Relaxed crystal structures

Pb5Zr4TiO15 (Cm), relaxed in r2SCAN+rVV10:
{"group": "Cm", "cell": {"a": 5.926, "b": 5.846, "c": 20.506, "beta": 90.61}, "sites": [["Pb", "2a", 0, 0, 0], ["Pb", "2a", 0.0004, 0, 0.204], ["Pb", "2a", -0.002, 0, 0.7962], ["Pb", "2a", -0.0019, 0, 0.408], ["Pb", "2a", 0.9944, 0, 0.5934], ["Zr", "2a", 0.4453, 0, 0.7034], ["Zr", "2a", 0.4485, 0, 0.3145], ["Zr", "2a", 0.4472, 0, 0.9072], ["Zr", "2a", 0.4484, 0, 0.111], ["Ti", "2a", 0.4702, 0, 0.5094], ["O", "2a", 0.3988, 0, 0.6042], ["O", "2a", 0.4037, 0, 0.0121], ["O", "2a", 0.4035, 0, 0.4204], ["O", "2a", 0.4026, 0, 0.8082], ["O", "2a", 0.4054, 0, 0.2159], ["O", "4b", 0.16, 0.2517, 0.5142], ["O", "4b", 0.1648, 0.2364, 0.7118], ["O", "4b", 0.1673, 0.236, 0.1192], ["O", "4b", 0.1692, 0.2372, 0.3227], ["O", "4b", 0.1659, 0.2358, 0.9153]]}

TlI7 (P-1), relaxed in r2SCAN+rVV10:
{"group": "P-1", "cell": {"a": 8.791, "b": 10.093, "c": 10.143, "alpha": 62.02, "beta": 86.58, "gamma": 61.23}, "sites": [["Tl", "2i", 0.226, 0.2318, 0.2605], ["I", "2i", 0.0781, 0.6775, 0.4873], ["I", "2i", 0.1376, 0.1203, 0.8283], ["I", "2i", 0.1421, 0.6439, 0.9832], ["I", "2i", 0.3419, 0.9103, 0.1412], ["I", "2i", 0.3738, 0.3891, -0.0915], ["I", "2i", 0.6476, 0.1377, 0.3812], ["I", "2i", 0.3801, 0.3869, 0.4498]]}

Cd3Zn2TeSe4 (Imm2), relaxed in r2SCAN+rVV10:
{"group": "Imm2", "cell": {"a": 4.215, "b": 21.477, "c": 5.929}, "sites": [["Cd", "2a", 0, 0, 0], ["Cd", "4d", 0, 0.3863, 0.0332], ["Zn", "4d", 0, 0.2042, 0.0311], ["Te", "2b", 0, 0.5, 0.804], ["Se", "4d", 0, 0.1101, 0.8001], ["Se", "4d", 0, 0.2904, 0.7558]]}

Cd3Zn2TeSe4 (Cm), relaxed in r2SCAN+rVV10:
{"group": "Cm", "cell": {"a": 22.049, "b": 4.236, "c": 6.004, "beta": 105.58}, "sites": [["Zn", "2a", 0, 0, 0], ["Cd", "2a", 0.2026, 0, 0.1611], ["Zn", "2a", 0.4014, 0, 0.367], ["Cd", "2a", 0.6029, 0, 0.5682], ["Cd", "2a", 0.8121, 0, 0.7725], ["Se", "2a", 0.0994, 0, 0.3035], ["Se", "2a", 0.3071, 0, 0.5057], ["Te", "2a", 0.497, 0, 0.7403], ["Se", "2a", 0.7071, 0, 0.9068], ["Se", "2a", 0.9071, 0, 0.1523]]}

I (Cmce), relaxed in r2SCAN+rVV10:
{"group": "Cmce", "cell": {"a": 7.337, "b": 4.545, "c": 9.757}, "sites": [["I", "8f", 0, 0.1622, 0.1207]]}
